Relaxed crystal structures

RbVO2(IO3)2 (P-1), relaxed in r2SCAN:
{"group": "P-1", "cell": {"a": 5.257, "b": 8.071, "c": 9.782, "alpha": 71.82, "beta": 91.02, "gamma": 88.88}, "sites": [["Rb", "2i", 0.2373, 0.3059, 0.4162], ["V", "2i", 0.2641, 0.8659, 0.8025], ["I", "2i", 0.178, 0.3521, 0.9413], ["I", "2i", 0.2439, 0.8684, 0.2675], ["O", "2i", 0.0129, 0.0288, 0.6594], ["O", "2i", 0.0687, 0.1743, 0.1005], ["O", "2i", 0.1279, 0.5372, 0.1134], ["O", "2i", 0.178, 0.2351, 0.8097], ["O", "2i", 0.2782, 0.6718, 0.4139], ["O", "2i", 0.3038, 0.684, 0.7659], ["O", "2i", 0.4243, 0.8498, 0.9509], ["O", "2i", 0.5016, 0.0103, 0.671]]}

KVO2(OH)2 (Fdd2), relaxed in HSE06:
{"group": "Fdd2", "cell": {"a": 10.979, "b": 11.276, "c": 7.194}, "sites": [["K", "8a", 0, 0, 0.52], ["V", "8a", 0, 0, 0.0054], ["O", "16b", 0.126, -0.042, 0.1501], ["O", "16b", 0.0392, 0.1124, -0.1241], ["H", "16b", 0.1896, 0.0196, 0.1488]]}

CsVO2(OH)2 (Fdd2), relaxed in r2SCAN:
{"group": "Fdd2", "cell": {"a": 11.111, "b": 12.094, "c": 7.805}, "sites": [["Cs", "8a", 0, 0, 0.515], ["V", "8a", 0, 0, 0.0023], ["O", "16b", 0.1278, -0.0295, 0.136], ["O", "16b", 0.0292, 0.1085, -0.1185], ["H", "16b", 0.1861, 0.0328, 0.139]]}

LiVO2(OH)2 (Fdd2), relaxed in r2SCAN:
{"group": "Fdd2", "cell": {"a": 9.529, "b": 9.619, "c": 6.505}, "sites": [["Li", "8a", 0, 0, 0.514], ["V", "8a", 0, 0, -0.0405], ["O", "16b", 0.1422, -0.0914, 0.0898], ["O", "16b", 0.0757, 0.1164, -0.1886], ["H", "16b", 0.2209, -0.0259, 0.0963]]}

NaVO2(OH)2 (Pbcn), relaxed in r2SCAN:
{"group": "Pbcn", "cell": {"a": 6.115, "b": 8.685, "c": 6.802}, "sites": [["Na", "4a", 0, 0, 0], ["V", "4c", 0, 0.3885, 0.25], ["O", "8d", 0.0237, 0.2709, 0.0336], ["O", "8d", 0.2171, 0.5005, 0.2672], ["H", "8d", 0.1029, 0.3196, -0.0741]]}
